Relaxed surfaces of Li2LaNb2O7 (I4/mmm)

Miller indices refer to the conventional cell with roughly a = 4.0 Å, c = 18.2 Å. A slab's termination, or an adsorbate's site, needn't be the most stable one. Unless it was free, the lattice is the bulk crystal's, which may come from another functional.

A (001) slab (4 La, 8 Li, 8 Nb and 28 O atoms), relaxed in r2SCAN with the first 28 atoms held:
48
Lattice="5.6164 0 0 0 5.6164 0 0 0 33.8463" pbc="T T F"
La 0 0 12.372
O 2.808 0 12.372
O 0 2.808 12.372
La 2.808 2.808 12.372
O 1.404 1.404 14.163
O 4.212 1.404 14.163
O 1.404 4.212 14.163
O 4.212 4.212 14.163
Nb 2.808 0 14.473
Nb 0 2.808 14.473
O 2.808 0 16.347
O 0 2.808 16.347
Li 1.404 1.404 16.923
Li 4.212 1.404 16.923
Li 1.404 4.212 16.923
Li 4.212 4.212 16.923
O 0 0 17.5
O 2.808 2.808 17.5
Nb 0 0 19.373
Nb 2.808 2.808 19.373
O 1.404 1.404 19.683
O 4.212 1.404 19.683
O 1.404 4.212 19.683
O 4.212 4.212 19.683
O 0 0 21.475
La 2.808 0 21.475
La 0 2.808 21.475
O 2.808 2.808 21.475
Li 1.404 1.404 8.274
Li 1.404 4.212 8.274
O 2.525 0 8.43
O 0.283 2.808 8.43
Nb 2.833 0 10.269
Nb 5.591 2.808 10.269
O 1.404 1.404 10.586
O 4.212 1.404 10.58
O 1.404 4.212 10.586
O 4.212 4.212 10.58
O 1.404 1.404 23.266
O 4.212 1.404 23.26
O 1.404 4.212 23.266
O 4.212 4.212 23.26
Nb 0.025 0 23.577
Nb 2.783 2.808 23.577
O 5.333 0 25.416
O 3.091 2.808 25.416
Li 4.212 1.404 25.572
Li 4.212 4.212 25.572

A (001) slab (2 La, 4 Li, 4 Nb and 14 O atoms), relaxed in r2SCAN with the first 11 atoms held:
24
Lattice="3.9714 0 0 0 3.9714 0 0 0 32.0545" pbc="T T F"
Li 1.986 0 12.372
Li 0 1.986 12.372
O 0 0 12.948
Nb 0 0 14.822
O 1.986 0 15.131
O 0 1.986 15.131
O 0 0 16.923
La 1.986 1.986 16.923
O 1.986 0 18.715
O 0 1.986 18.715
Nb 0 0 19.025
O 1.812 1.986 7.736
La 0.297 0 8.033
O 2.168 0 9.558
O 0.065 1.986 9.641
Nb 2.094 1.986 9.892
O 1.97 1.986 11.764
O 0 0 20.879
Li 0 1.986 21.548
Li 1.986 0 21.552
O 1.986 1.986 21.905
Nb 1.985 1.986 23.733
O 1.986 0 23.949
O 0 1.986 23.952

A (101) slab (3 La, 6 Li, 6 Nb and 21 O atoms), relaxed in r2SCAN with the first 12 atoms held:
36
Lattice="3.9714 0 0 -1.9857 9.3172 0 0 0 26.6924" pbc="T T F"
Li 1.986 3.601 11.7
O 0 4.164 11.823
Nb 0 5.994 12.222
O 1.986 6.297 12.288
O 0 8.048 12.67
O 0 0.481 13.052
Nb 1.986 0.784 13.118
O 1.986 2.614 13.517
Li 0 3.177 13.64
O 0 5.874 14.228
La 1.986 7.624 14.61
O 1.986 0.058 14.992
O 0 5.225 7.646
Li 1.986 4.928 7.737
O 0 8.903 8.22
Li 0 3.381 8.405
Nb 0 6.925 8.43
O 1.986 3.111 8.495
O 1.986 6.941 8.456
O 0 1.311 9.111
Nb 1.986 1.318 9.073
O 0 6.917 10.359
La 1.986 8.462 10.848
O 1.986 0.852 10.992
Li 1.986 2.746 15.553
O 0 3.339 15.688
Nb 0 5.166 16.155
O 1.986 5.45 16.202
O 0 7.254 16.324
O 1.986 8.969 17
Nb 0 9.232 17.066
O 1.986 1.76 17.298
Li 0 2.248 17.299
O 0 5.296 18.104
La 1.986 6.815 18.316
O 0 8.225 18.752

A (103) slab (8 La, 16 Li, 16 Nb and 56 O atoms), relaxed in r2SCAN with the first 38 atoms held:
96
Lattice="3.9714 0 0 0 21.7582 0 0 0 28.9324" pbc="T T F"
O 1.986 6.942 12.124
O 0 17.821 12.124
Nb 0 7.201 12.294
O 1.986 10.821 12.29
Nb 1.986 18.08 12.294
O 0 21.7 12.29
La 1.986 4.355 12.805
La 0 15.234 12.805
Nb 0 1.509 13.315
O 0 8.769 13.32
Nb 1.986 12.388 13.315
O 1.986 19.648 13.32
O 1.986 1.769 13.485
O 0 12.648 13.485
Li 1.986 9.251 13.635
Li 0 20.13 13.635
O 0 5.855 13.786
O 1.986 16.734 13.786
O 0 3.268 14.466
O 1.986 14.147 14.466
O 0 0.681 15.147
O 1.986 11.56 15.147
Li 0 8.164 15.297
Li 1.986 19.043 15.297
O 1.986 4.767 15.447
O 0 15.646 15.447
Nb 0 5.026 15.617
O 1.986 8.646 15.613
Nb 1.986 15.905 15.617
O 0 19.525 15.613
La 1.986 2.181 16.128
La 0 13.06 16.128
O 0 6.594 16.643
Nb 1.986 10.214 16.639
O 1.986 17.473 16.643
Nb 0 21.093 16.639
O 0 10.473 16.808
O 1.986 21.352 16.808
O 0 7.354 8.109
O 0 10.809 8.284
Li 1.986 11.024 8.323
O 0 4.781 8.469
Li 0 12.61 8.684
O 1.986 15.9 8.705
Li 1.986 1.589 8.922
Nb 0 9.038 8.931
O 1.986 9.003 8.857
O 1.986 12.89 8.891
O 0 1.953 9.114
La 1.986 6.215 9.095
O 0 19.912 9.251
La 0 17.062 9.525
Nb 1.986 20.119 9.539
Nb 0 3.6 9.917
Nb 1.986 14.402 9.951
O 1.986 0.146 10.089
O 1.986 3.829 10.131
O 0 14.602 10.099
O 1.986 18.302 10.191
Li 0 0.401 10.324
O 0 8.579 10.746
O 0 5.589 10.968
O 1.986 16.092 11.351
O 1.986 13.639 11.803
O 0 2.984 11.888
Li 0 10.161 12.003
Li 1.986 21.262 12.073
Li 1.986 7.254 16.93
Li 0 17.911 16.86
O 1.986 14.43 17.045
O 0 3.775 17.129
O 0 1.323 17.582
O 1.986 11.826 17.965
O 1.986 8.836 18.186
Li 1.986 17.014 18.609
O 0 20.871 18.742
O 1.986 2.813 18.834
O 0 13.586 18.801
O 0 17.269 18.843
Nb 0 3.013 18.982
Nb 1.986 13.815 19.015
La 1.986 0.353 19.407
Nb 0 19.054 19.394
O 1.986 19.261 19.681
La 0 11.2 19.837
O 1.986 15.462 19.818
O 0 4.525 20.041
Nb 1.986 8.377 20.002
Li 0 15.826 20.01
O 0 8.412 20.075
O 0 1.515 20.227
Li 1.986 4.805 20.248
O 1.986 12.634 20.463
Li 0 6.391 20.61
O 1.986 6.606 20.648
O 1.986 10.061 20.823

A (100) slab (6 La, 12 Li, 12 Nb and 42 O atoms), relaxed in r2SCAN with the first 24 atoms held:
72
Lattice="3.9714 0 0 0 18.2063 0 0 0 25.5685" pbc="T T F"
La 0 0 11.791
O 1.986 1.792 11.791
Li 1.986 4.552 11.791
O 0 5.128 11.791
Nb 0 7.002 11.791
O 1.986 7.311 11.791
O 0 9.103 11.791
O 1.986 10.895 11.791
Nb 0 11.205 11.791
O 0 13.078 11.791
Li 1.986 13.655 11.791
O 1.986 16.415 11.791
O 1.986 0 13.777
O 0 1.792 13.777
Nb 1.986 2.102 13.777
O 1.986 3.975 13.777
Li 0 4.552 13.777
O 0 7.311 13.777
La 1.986 9.103 13.777
O 0 10.895 13.777
Li 0 13.655 13.777
O 1.986 14.231 13.777
Nb 1.986 16.105 13.777
O 0 16.415 13.777
O 0 9.103 7.517
O 1.986 7.17 7.849
O 1.986 11.037 7.849
O 1.986 1.486 7.87
O 0 5.248 7.858
Nb 0 7.121 7.898
Nb 0 11.086 7.898
O 0 12.958 7.858
O 1.986 16.72 7.87
La 0 0 7.986
Li 1.986 4.964 8.033
Li 1.986 13.243 8.033
O 0 1.821 9.745
Nb 1.986 2.081 9.734
Nb 1.986 16.126 9.734
O 0 16.386 9.745
O 1.986 3.968 9.79
Li 0 4.449 9.773
O 0 7.452 9.798
La 1.986 9.103 9.849
O 0 10.754 9.798
Li 0 13.758 9.773
O 1.986 14.238 9.79
O 1.986 0 10.032
O 0 9.103 15.536
La 0 0 15.719
O 1.986 1.651 15.77
Li 1.986 4.655 15.795
O 0 5.135 15.779
Nb 0 7.022 15.835
O 1.986 7.282 15.823
O 1.986 10.924 15.823
Nb 0 11.184 15.835
O 0 13.071 15.779
Li 1.986 13.552 15.795
O 1.986 16.555 15.77
Li 0 4.14 17.535
Li 0 14.067 17.535
La 1.986 9.103 17.583
O 0 1.934 17.72
Nb 1.986 1.983 17.671
O 1.986 3.855 17.71
O 0 7.617 17.698
O 0 10.589 17.698
O 1.986 14.352 17.71
Nb 1.986 16.224 17.671
O 0 16.273 17.72
O 1.986 0 18.052
